Computed properties of BaIn2Si2 (P4mm)

BaIn2Si2 was built from CaIn2Si2 (P4mm; itself a randomly generated crystal) by replacing Ca by Ba.

VASP relaxed the cell in PBEsol, with PBE PAW potentials (Si, In_d, Ba_sv), a 500 eV cutoff, Gaussian smearing of 0.1 eV. A copy was also relaxed with the machine-learned potential PET-OMat-S and PW91 (Quantum ESPRESSO).

Computing times, on virtual CPUs of a shared server
Method | k-points | One run
PBEsol (VASP) | 8×8×5 | not given
PW91 (Quantum ESPRESSO) | 8×8×5 | 1.8 min on 4 CPUs
TPSS (VASP) | 8×8×5 | not given
PET-OMat-S | n/a | under 1 s on 1 CPU
One run is the wall time to compute the 5-atom cell from scratch, at fixed geometry with those k-points, plus any analysis of its bands, orbitals and charges, which differs between methods.

A machine-learned potential finds that this structure, once disturbed, distorts and gains at least 125 meV per atom. The density of states is a broadened average over interpolated bands, and can be 20% or more from the value at the Fermi level itself.

data_BaIn2Si2
_symmetry_space_group_name_H-M 'P4mm'
_symmetry_Int_Tables_number 99
_cell_length_a 4.469
_cell_length_b 4.469
_cell_length_c 7.73
_cell_angle_alpha 90
_cell_angle_beta 90
_cell_angle_gamma 90
loop_
_atom_site_label
_atom_site_fract_x
_atom_site_fract_y
_atom_site_fract_z
Si1 0.5 0.5 0.8638
Si2 0 0 0.2911
Ba1 0.5 0.5 0.438
In1 0 0.5 0.0615

Method | Formation energy (eV/atom) | Volume per atom (Å³) | Density of states at E_F (states/eV per atom) | Highest phonon at Γ (cm⁻¹)
PBEsol | −0.030 | 30.87 | 0.17 | n/a
PET-OMat-S | −0.017 | 32.61 | n/a | 266
PW91 | n/a | 32.35 | 0.21 | n/a

It has no band gap in PBEsol, and the states at the Fermi level are mainly Si p and In s. With 11×11×7 k-points in place of 8×8×5, PBEsol gives a density of states at E_F of 0.21 states/eV per atom.

At 0 K, PBEsol in the program GPAW finds no imaginary vibration at the zone centre, though PET-OMat-S finds almost no stiffness against one strain.